Relaxed point defects in Cd7ZnTe8 (F-43m)

Each is one defect in a periodic cell, named by the atoms that it adds and removes. Nearby atoms may have rearranged, and its site needn't be the most stable one. Unless it was free, the lattice is the bulk crystal's, which may come from another functional.

One interstitial As atom (AsCd28Te32Zn4, charge -3), relaxed in r2SCAN+rVV10:
65
Lattice="0 12.9239 0 -12.9239 0 0 0 0 12.9239" pbc="T T T"
Zn -0.185 6.295 0.149
Zn -6.286 0.199 0.277
Te -8.147 8.128 1.52
Te -11.256 11.245 1.518
Te -8.075 1.611 1.626
Te -1.619 1.611 1.609
Te -4.851 4.843 1.607
Te -11.364 4.869 1.572
Te -1.599 8.042 1.573
Te -4.87 11.328 1.627
Cd -12.902 3.243 3.209
Cd -6.476 3.217 3.22
Cd -9.697 6.516 3.222
Cd -3.212 6.483 3.2
Cd -12.863 9.696 3.225
Cd -6.532 9.668 3.244
Cd -9.724 12.862 3.247
Cd -3.24 12.901 3.22
Te -8.07 4.804 4.838
Te -1.619 4.842 4.838
Te -4.877 7.971 4.848
Te -1.652 11.318 4.846
Te -11.42 1.579 4.866
Te -4.874 1.583 4.853
Te -11.25 8.134 4.932
Te -8.172 11.22 4.936
Zn -6.272 6.152 6.234
Zn -0.309 0.184 6.265
Cd -9.721 3.186 6.512
Cd -3.242 3.218 6.454
Cd -12.917 6.472 6.463
Cd -3.276 9.661 6.508
Cd -6.503 12.883 6.484
Cd -9.696 9.676 6.898
Te -7.681 7.663 7.659
Te -11.726 11.677 7.681
Te -1.648 1.607 8.049
Te -4.866 4.807 8.038
Te -11.252 4.924 8.123
Te -1.547 8.128 8.125
Te -8.174 1.495 8.154
Te -4.961 11.214 8.151
Cd -9.654 6.897 9.62
Cd -12.514 9.726 9.645
As -9.624 9.74 9.607
Cd -12.859 3.221 9.676
Cd -6.533 3.194 9.699
Cd -3.252 6.514 9.667
Cd -6.919 9.672 9.682
Cd -9.707 12.451 9.683
Cd -3.273 12.863 9.696
Te -11.252 1.505 11.23
Te -8.152 4.927 11.226
Te -4.956 8.13 11.233
Te -1.549 11.246 11.235
Te -1.601 4.864 11.332
Te -4.88 1.589 11.396
Te -11.634 7.758 11.613
Te -7.697 11.687 11.698
Cd -9.656 9.728 12.484
Cd -9.702 3.225 12.838
Cd -3.257 9.699 12.844
Cd -3.22 3.24 12.891
Cd -6.484 6.459 12.897
Cd 0 12.91 12.897

One interstitial As atom (AsCd28Te32Zn4, charge -1), loosely relaxed in r2SCAN+rVV10:
65
Lattice="0 12.9239 0 -12.9239 0 0 0 0 12.9239" pbc="T T T"
Cd -9.716 3.268 0.027
Cd -3.281 9.694 0.043
Zn -6.514 0.105 0.104
Zn -0.148 6.486 0.103
Te -11.446 4.924 1.541
Te -4.889 4.852 1.548
Te -4.938 11.426 1.549
Te -8.091 1.587 1.61
Te -1.657 1.64 1.632
Te -8.121 8.1 1.556
Te -1.612 8.071 1.626
Te -11.384 11.355 1.654
Cd -12.899 3.225 3.237
Cd -6.462 3.216 3.177
Cd -3.239 6.424 3.167
Cd -9.736 6.475 3.154
Cd -6.491 9.724 3.154
Cd -3.232 12.89 3.238
Cd -9.762 0.044 3.276
Cd -0.048 9.733 3.287
Te -4.86 1.602 4.827
Te -8.079 4.845 4.775
Te -1.613 4.851 4.827
Te -4.887 8.032 4.755
Te -11.313 8.084 4.833
Te -8.099 11.315 4.821
Te -11.431 1.555 4.98
Te -1.601 11.381 4.977
Zn -6.296 6.253 6.067
Cd -3.049 3.045 6.405
Cd -6.496 0.017 6.455
Cd -9.698 3.256 6.468
Cd -0.023 6.499 6.458
Cd -9.669 9.682 6.451
Cd -3.31 9.657 6.455
Zn -0.043 12.919 6.535
Te -4.7 4.677 7.924
Te -11.427 11.411 8.019
Te -1.528 1.492 8.121
Te -8.104 1.628 8.096
Te -11.321 4.892 8.081
Te -1.652 8.093 8.091
Te -4.931 11.286 8.084
Te -6.986 7.025 8.329
As -8.88 8.826 8.718
Cd -9.751 0.011 9.712
Cd -3.35 0.016 9.717
Cd -6.477 3.332 9.661
Cd -0.042 3.32 9.72
Cd -3.345 6.468 9.652
Cd -0.026 9.747 9.712
Cd -6.687 9.858 9.75
Cd -9.901 6.648 9.767
Te -11.362 1.664 11.326
Te -8.202 4.881 11.291
Te -4.894 8.182 11.297
Te -1.697 11.338 11.33
Te -5.009 1.582 11.391
Te -1.622 4.978 11.386
Te -8.088 11.556 11.547
Te -11.605 8.065 11.554
Cd -6.497 6.488 12.833
Cd -0.054 0.032 12.914
Cd -3.253 3.224 12.861
Cd -9.779 9.749 12.9

One interstitial As atom (AsCd28Te32Zn4, charge -2, atomic moments summing to 0.6 μB), relaxed in r2SCAN+rVV10:
65
Lattice="0 12.9239 0 -12.9239 0 0 0 0 12.9239" pbc="T T T"
Zn -0.156 6.479 0.118
Zn -6.485 0.191 0.262
Te -11.416 4.927 1.548
Te -1.619 1.617 1.605
Te -4.852 4.833 1.589
Te -8.128 8.088 1.563
Te -1.615 8.115 1.597
Te -11.302 11.283 1.581
Te -4.95 11.38 1.607
Te -8.154 1.651 1.652
Cd -12.884 3.225 3.214
Cd -6.463 3.206 3.205
Cd -9.71 6.479 3.227
Cd -3.184 6.45 3.163
Cd -6.515 9.666 3.242
Cd -3.228 12.887 3.204
Cd -12.901 9.734 3.287
Cd -9.763 12.898 3.294
Te -4.852 1.585 4.834
Te -8.062 4.792 4.833
Te -1.61 4.836 4.833
Te -4.845 7.964 4.806
Te -11.268 8.112 4.912
Te -8.147 11.249 4.905
Te -1.625 11.38 4.921
Te -11.457 1.555 4.951
Zn -6.171 6.087 6.14
Cd -3.213 3.199 6.444
Zn -0.272 0.167 6.473
Cd -9.727 3.2 6.51
Cd -12.911 6.456 6.461
Cd -3.281 9.67 6.469
Cd -6.488 12.906 6.457
Cd -9.625 9.62 6.731
Te -7.592 7.63 7.578
Te -11.676 11.55 7.83
Te -4.862 4.781 8.024
Te -8.153 1.512 8.127
Te -1.661 1.643 8.132
Te -11.254 4.925 8.129
Te -1.615 8.08 8.085
Te -4.923 11.258 8.115
As -9.342 9.539 9.365
Cd -9.567 6.811 9.542
Cd -6.72 9.626 9.62
Cd -9.649 12.484 9.631
Cd -6.539 3.201 9.7
Cd -12.861 3.268 9.737
Cd -3.264 6.467 9.677
Cd -12.784 9.703 9.675
Cd -3.321 12.908 9.737
Te -11.231 1.515 11.214
Te -8.159 4.924 11.23
Te -4.924 8.103 11.258
Te -1.619 11.3 11.298
Te -4.971 1.567 11.433
Te -1.579 4.921 11.382
Te -11.564 7.886 11.513
Te -7.83 11.581 11.655
Cd -9.693 9.706 12.688
Cd -9.758 3.27 12.847
Cd -12.902 0.025 12.891
Cd -3.23 3.224 12.868
Cd -6.489 6.448 12.893
Cd -3.311 9.733 12.893

One interstitial As atom (AsCd28Te32Zn4, atomic moments summing to 0.6 μB), loosely relaxed in r2SCAN+rVV10:
65
Lattice="0 12.9239 0 -12.9239 0 0 0 0 12.9239" pbc="T T T"
Cd -0.009 0.034 0.036
Cd -9.706 3.321 0.018
Cd -6.464 6.491 0.019
Cd -3.281 9.733 0.041
Cd -9.702 9.769 0.016
Zn -6.499 0.039 0.062
Zn -0.068 6.476 0.108
Te -8.097 1.538 1.538
Te -1.643 1.642 1.64
Te -4.834 4.856 1.606
Te -11.385 4.961 1.598
Te -8.099 8.1 1.626
Te -1.598 8.066 1.584
Te -4.969 11.385 1.592
Te -11.329 11.349 1.671
Cd -6.408 3.095 3.091
Cd -12.897 3.237 3.236
Cd -3.196 6.464 3.219
Cd -3.24 12.901 3.226
Cd -9.707 0.028 3.31
Cd -9.667 6.465 3.282
Cd -6.482 9.686 3.273
Cd -0.043 9.72 3.253
Te -7.937 4.747 4.745
Te -4.84 1.601 4.858
Te -1.587 4.867 4.86
Te -4.839 8.028 4.887
Te -11.316 8.147 4.858
Te -8.106 11.286 4.924
Te -1.562 11.412 4.93
Te -11.407 1.575 4.961
Zn -6.102 6.212 6.294
Cd -3.188 3.218 6.443
Cd -9.684 3.285 6.436
Cd -6.468 0.015 6.486
Zn -0.105 0.102 6.479
Cd -12.879 6.487 6.477
Cd -3.201 9.72 6.466
Cd -9.887 9.889 6.588
Te -8.35 7.092 7.147
Te -8.099 1.641 8.085
Te -1.613 1.58 8.064
Te -11.335 4.839 8.144
Te -4.79 4.844 8.074
Te -1.583 8.108 8.091
Te -4.851 11.308 8.09
Te -11.546 11.573 8.094
As -8.741 8.938 8.879
Cd -9.704 0.046 9.746
Cd -3.285 0.042 9.732
Cd -0.05 3.241 9.723
Cd -6.474 3.252 9.7
Cd -3.164 6.484 9.719
Cd -0.015 9.755 9.743
Cd -9.845 6.583 9.84
Cd -6.44 9.733 9.757
Te -8.095 4.921 11.288
Te -4.837 8.077 11.315
Te -4.969 1.566 11.414
Te -11.33 1.667 11.359
Te -1.543 4.936 11.425
Te -1.665 11.357 11.362
Te -11.518 8.082 11.538
Te -8.018 11.468 11.451
Cd -3.238 3.237 12.889

One interstitial As atom (AsCd56Te64Zn8, charge +1), relaxed in r2SCAN+rVV10:
129
Lattice="-12.9239 0 12.9239 0 12.9239 12.9239 -12.9239 12.9239 0" pbc="T T T"
Cd -3.213 3.214 0.041
Cd -9.689 9.689 0.023
Cd -6.454 6.454 0.052
Te -4.836 4.834 1.647
Te -8.08 8.079 1.647
Te -11.319 11.312 1.63
Te -1.594 1.585 1.657
Cd -9.695 12.92 3.244
Cd -12.893 16.132 3.257
Te -4.839 1.609 4.846
Te -11.309 8.074 4.849
Te -1.609 4.835 4.85
Te -8.007 4.91 4.924
Te -4.91 8.006 4.924
Te -14.49 11.326 4.938
Te -8.075 11.305 4.855
Te -11.331 14.487 4.937
Zn -12.92 12.908 6.449
Zn -6.461 6.456 6.464
Cd -9.688 9.68 6.482
Cd -19.371 12.933 6.469
Cd -16.158 16.152 6.482
Cd -12.937 19.373 6.469
Te -4.919 4.908 8.004
Te -8.011 8.003 8.009
Te -11.374 11.378 7.995
Te -14.468 14.453 7.985
Te -8.087 1.603 8.072
Te -11.32 4.838 8.073
Te -14.576 8.045 8.064
Te -1.613 8.082 8.073
Te -17.795 11.255 8.061
Te -4.845 11.311 8.075
Te -8.04 14.579 8.063
Te -11.271 17.786 8.063
Cd -9.698 12.944 9.646
Cd -12.916 16.128 9.646
Cd -9.707 6.479 9.679
Cd -12.939 9.703 9.651
Cd -6.491 9.697 9.68
Cd -16.144 12.894 9.651
Cd -19.366 16.133 9.676
Cd -16.147 19.354 9.674
Cd -19.36 9.734 9.821
Cd -9.763 19.347 9.829
Cd -15.971 6.547 9.965
Cd -6.565 15.958 9.988
Te -11.325 1.606 11.284
Te -8.09 4.832 11.273
Te -11.416 8.011 11.334
Te -4.838 8.083 11.272
Te -14.541 11.304 11.312
Te -1.608 11.321 11.286
Te -8.005 11.424 11.334
Te -17.83 14.434 11.328
Te -11.303 14.545 11.305
Te -14.434 17.83 11.325
Te -17.744 8.122 11.428
Te -20.957 11.386 11.404
Te -8.128 17.751 11.433
Te -11.392 20.966 11.405
Te -14.369 4.865 11.494
Te -4.857 14.37 11.491
Cd -9.755 9.761 12.785
Cd -16.114 16.114 12.811
Cd -9.711 3.232 12.898
Cd -6.434 6.426 12.855
Cd -3.237 9.701 12.895
Zn -19.362 12.894 12.891
Cd -12.926 12.933 12.922
Zn -12.897 19.36 12.887
Cd -12.921 25.841 12.921
Zn -12.886 6.483 12.97
Cd -16.12 9.751 13.042
Zn -6.477 12.892 12.968
Cd -9.756 16.118 13.041
Te -8.117 8.105 14.365
Te -20.997 14.38 14.365
Te -17.741 17.728 14.442
Te -14.391 20.983 14.364
Te -11.382 4.888 14.468
Te -14.447 8.015 14.513
Te -11.311 11.311 14.535
Te -17.84 11.424 14.521
Te -4.894 11.378 14.463
Te -8.019 14.444 14.507
Te -14.549 14.549 14.538
Te -11.429 17.839 14.519
Cd -19.387 16.004 15.925
Cd -16.021 19.372 15.922
Cd -9.822 6.638 15.986
Cd -6.661 9.829 15.967
Cd -16.147 6.477 16.172
Cd -19.356 9.691 16.168
Cd -12.951 9.736 16.18
Cd -9.737 12.947 16.181
Cd -16.163 12.967 16.206
Cd -6.489 16.142 16.168
Cd -12.976 16.166 16.207
Cd -9.696 19.349 16.165
Cd -12.936 22.608 16.162
Cd -16.144 25.804 16.185
Te -21.038 17.787 17.448
Te -17.796 21.054 17.42
Te -11.322 8.105 17.799
Te -8.105 11.321 17.801
Te -17.813 14.619 17.787
Te -14.628 17.812 17.791
Te -14.484 11.407 17.858
Te -11.405 14.491 17.852
As -18.633 18.65 18.208
Cd -16.155 9.691 19.366
Cd -19.37 12.915 19.373
Zn -12.93 12.938 19.406
Cd -22.558 16.203 19.369
Cd -9.693 16.153 19.369
Cd -12.919 19.367 19.369
Cd -16.217 22.537 19.358
Cd -22.596 22.593 19.421
Cd -16.272 16.259 19.478
Zn -19.296 19.263 20.392
Te -11.371 11.371 20.924
Te -14.507 14.502 20.897
Te -21.005 20.981 21.171
Te -17.65 17.625 21.555
Cd -16.14 12.943 22.589
Cd -12.959 16.135 22.594
Cd -25.828 22.619 22.605
Cd -22.621 25.817 22.614

One interstitial As atom (AsCd56Te64Zn8, charge +3), relaxed in r2SCAN+rVV10:
129
Lattice="-12.9239 0 12.9239 0 12.9239 12.9239 -12.9239 12.9239 0" pbc="T T T"
Cd -0.008 0.008 0.009
Cd -3.23 3.229 0.002
Cd -6.453 6.452 0.007
Te -1.616 1.618 1.617
Te -4.845 4.847 1.615
Te -8.079 8.078 1.605
Te -11.309 11.307 1.602
Cd -6.457 3.229 3.23
Cd 0.001 3.229 3.231
Cd -9.641 6.427 3.229
Cd -3.229 6.456 3.23
Cd -6.43 9.639 3.228
Cd -12.951 9.742 3.232
Cd -16.153 12.923 3.231
Cd -9.745 12.947 3.232
Te -4.844 1.617 4.844
Te -1.615 4.846 4.845
Te -11.298 8.087 4.791
Te -8.083 11.301 4.791
Te -7.986 4.913 4.913
Te -4.911 7.989 4.912
Te -14.472 11.4 4.913
Te -11.397 14.473 4.912
Cd -9.64 3.228 6.432
Cd -3.227 9.638 6.433
Cd -16.151 9.742 6.435
Cd -9.743 16.15 6.434
Cd -6.452 0.006 6.453
Cd -3.229 3.229 6.458
Zn -6.46 6.462 6.459
Cd -0.006 6.451 6.453
Cd -9.69 9.692 6.482
Zn -12.927 12.927 6.461
Cd -12.747 6.633 6.633
Cd -6.634 12.747 6.635
Te -4.913 4.915 7.984
Te -8.008 8.017 8.008
Te -11.371 11.38 8.003
Te -14.475 14.476 7.99
Te -8.078 1.604 8.079
Te -11.297 4.792 8.086
Te -14.588 8.087 8.085
Te -1.602 8.077 8.08
Te -17.781 11.307 8.077
Te -4.79 11.301 8.085
Te -8.083 14.59 8.084
Te -11.307 17.781 8.078
Cd -6.431 3.229 9.639
Cd -3.228 6.427 9.641
Cd -16.151 12.946 9.642
Cd -12.949 16.151 9.644
Cd -12.95 3.23 9.744
Cd -16.152 6.431 9.742
Cd -9.689 6.488 9.692
Cd -12.888 9.688 9.69
Cd -6.48 9.691 9.691
Cd -9.686 12.894 9.69
Cd -3.23 12.947 9.747
Cd -6.432 16.151 9.745
Te -11.306 1.605 11.306
Te -8.084 4.792 11.298
Te -17.779 8.079 11.306
Te -4.789 8.087 11.298
Te -14.585 11.298 11.295
Te -1.602 11.306 11.309
Te -17.871 14.438 11.341
Te -11.295 14.587 11.295
Te -8.077 17.781 11.308
Te -14.437 17.871 11.345
Te -14.472 4.913 11.398
Te -11.376 8.002 11.381
Te -20.937 11.372 11.372
Te -8.001 11.377 11.374
Te -4.911 14.473 11.398
Te -11.371 20.937 11.372
Cd -6.631 6.633 12.75
Cd -12.748 12.75 12.749
Cd -16.154 16.149 12.685
Zn -12.93 6.459 12.93
Cd -16.153 9.644 12.949
Cd -9.687 9.688 12.893
Zn -19.407 12.905 12.904
Zn -6.461 12.928 12.928
Zn -12.905 19.407 12.905
Cd -9.743 3.231 12.951
Cd -3.231 9.743 12.954
Cd -9.644 16.152 12.951
Te -17.87 11.349 14.436
Te -20.969 14.441 14.44
Te -11.347 17.872 14.437
Te -14.441 20.969 14.441
Te -11.398 4.914 14.472
Te -14.475 7.994 14.475
Te -4.913 11.401 14.472
Te -14.536 14.547 14.534
Te -7.991 14.476 14.475
Te -8.083 8.087 14.592
Te -11.294 11.299 14.587
Te -17.757 17.767 14.552
Cd -16.148 12.689 16.15
Cd -9.741 6.43 16.154
Cd -12.947 9.643 16.154
Cd -6.431 9.743 16.154
Cd -9.642 12.947 16.154
Cd -12.685 16.147 16.152
Cd -19.627 16.156 16.154
As -16.154 16.15 16.155
Cd -16.154 19.627 16.162
Te -11.305 8.078 17.78
Te -8.076 11.307 17.781
Te -17.769 14.552 17.764
Te -14.549 17.768 17.759
Te -14.437 11.347 17.87
Te -11.342 14.437 17.872
Te -20.966 17.872 17.873
Te -17.872 20.971 17.874
Zn -12.905 12.904 19.408
Zn -19.408 19.407 19.408
Cd -22.616 22.614 19.404
Cd -16.157 16.154 19.625
Te -11.372 11.372 20.937
Te -20.94 20.939 20.94
Te -14.441 14.441 20.969
Te -17.873 17.873 20.966
Cd -22.616 19.399 22.618
Cd -25.826 22.613 22.617
Cd -19.402 22.614 22.617
Cd -22.616 25.824 22.617
Cd -22.616 22.613 25.829

One interstitial As atom (AsCd56Te64Zn8, charge +2, atomic moments summing to 0.5 μB), relaxed in r2SCAN+rVV10:
129
Lattice="-12.9239 0 12.9239 0 12.9239 12.9239 -12.9239 12.9239 0" pbc="T T T"
Te -1.61 1.629 1.61
Te -4.835 4.854 1.606
Te -8.069 8.087 1.602
Te -11.3 11.318 1.6
Cd -3.223 0 3.222
Cd -6.456 3.237 3.222
Cd -9.646 6.439 3.222
Cd -12.94 9.738 3.223
Te -4.84 1.622 4.839
Te -1.607 4.854 4.833
Te -11.259 8.126 4.793
Te -8.054 11.331 4.817
Te -7.981 4.926 4.907
Te -4.901 8.016 4.9
Te -14.46 11.406 4.907
Te -11.37 14.485 4.901
Cd -9.638 3.24 6.43
Zn -6.447 6.485 6.445
Cd -16.141 9.744 6.431
Zn -12.905 12.942 6.446
Cd -6.451 0.01 6.451
Cd -3.222 3.238 6.456
Cd -9.653 9.732 6.472
Cd -6.463 12.923 6.462
Cd -12.722 6.661 6.614
Te -4.909 4.927 7.979
Te -7.998 8.025 7.997
Te -11.366 11.393 7.993
Te -14.464 14.481 7.984
Te -8.077 1.609 8.077
Te -11.284 4.812 8.084
Te -14.572 8.101 8.085
Te -1.602 8.087 8.069
Te -17.778 11.309 8.074
Te -4.819 11.331 8.054
Te -8.056 14.567 8.056
Te -11.3 17.784 8.068
Cd -6.429 3.241 9.639
Cd -3.223 6.439 9.645
Cd -16.142 12.948 9.639
Cd -12.94 16.159 9.648
Cd -12.947 3.23 9.719
Cd -9.676 6.504 9.677
Cd -12.876 9.706 9.674
Cd -6.472 9.732 9.653
Cd -9.653 12.909 9.652
Te -11.3 1.616 11.3
Te -8.084 4.811 11.284
Te -17.768 8.084 11.299
Te -4.794 8.126 11.258
Te -14.57 11.298 11.282
Te -1.6 11.318 11.299
Te -17.876 14.434 11.333
Te -11.261 14.588 11.26
Te -8.068 17.784 11.299
Te -14.458 4.928 11.378
Te -11.363 8.023 11.363
Te -20.936 11.374 11.37
Te -7.995 11.392 11.364
Te -4.901 14.485 11.37
Te -14.449 17.862 11.353
Te -11.373 20.936 11.373
Cd -6.613 6.66 12.724
Cd -12.723 12.764 12.724
Cd -16.167 16.135 12.703
Cd -12.924 0.011 12.924
Cd -9.719 3.23 12.947
Cd -19.374 6.461 12.923
Zn -12.914 6.477 12.913
Cd -16.155 9.665 12.946
Cd -9.673 9.705 12.877
Cd -3.224 9.739 12.94
Zn -19.409 12.904 12.921
Zn -6.448 12.943 12.903
Cd -9.648 16.16 12.94
Zn -12.912 19.402 12.909
Te -17.847 11.37 14.444
Te -20.945 14.467 14.449
Te -11.355 17.863 14.446
Te -14.451 20.962 14.448
Te -11.379 4.929 14.456
Te -14.463 8.011 14.462
Te -4.909 11.407 14.458
Te -14.476 14.456 14.474
Te -7.985 14.481 14.463
Te -17.851 17.837 14.488
Te -8.085 8.101 14.572
Te -11.282 11.298 14.57
As -15.78 16.524 15.782
Cd -16.146 6.476 16.146
Cd -19.36 9.68 16.149
Cd -6.43 9.744 16.141
Cd -9.639 12.948 16.143
Cd -25.826 16.162 16.145
Cd -12.946 9.664 16.155
Cd -16.171 12.81 16.171
Cd -22.628 12.943 16.151
Cd -19.497 16.134 16.176
Cd -12.701 16.136 16.166
Cd -22.642 19.356 16.154
Cd -16.17 19.611 16.171
Te -17.749 14.56 17.747
Te -11.3 8.084 17.768
Te -8.074 11.308 17.778
Te -14.446 11.368 17.845
Te -14.488 17.84 17.849
Te -20.943 17.863 17.847
Te -11.334 14.433 17.876
Te -17.877 20.98 17.877
Cd -12.923 6.461 19.374
Cd -16.149 9.68 19.361
Zn -12.922 12.903 19.408
Cd -22.627 16.157 19.362
Zn -19.409 19.391 19.408
Cd -22.616 22.614 19.404
Cd -16.175 16.135 19.495
Te -11.371 11.374 20.934
Te -14.45 14.468 20.944
Te -17.847 17.864 20.94
Te -20.938 20.942 20.938
Cd -16.151 12.944 22.628
Cd -19.36 16.157 22.627
Cd -22.615 19.401 22.615
Cd -16.154 19.356 22.642
Cd -25.826 22.615 22.615
Cd -19.403 22.614 22.617
Cd -22.616 25.824 22.616
Cd -16.145 16.162 25.828
Cd -22.615 22.615 25.827
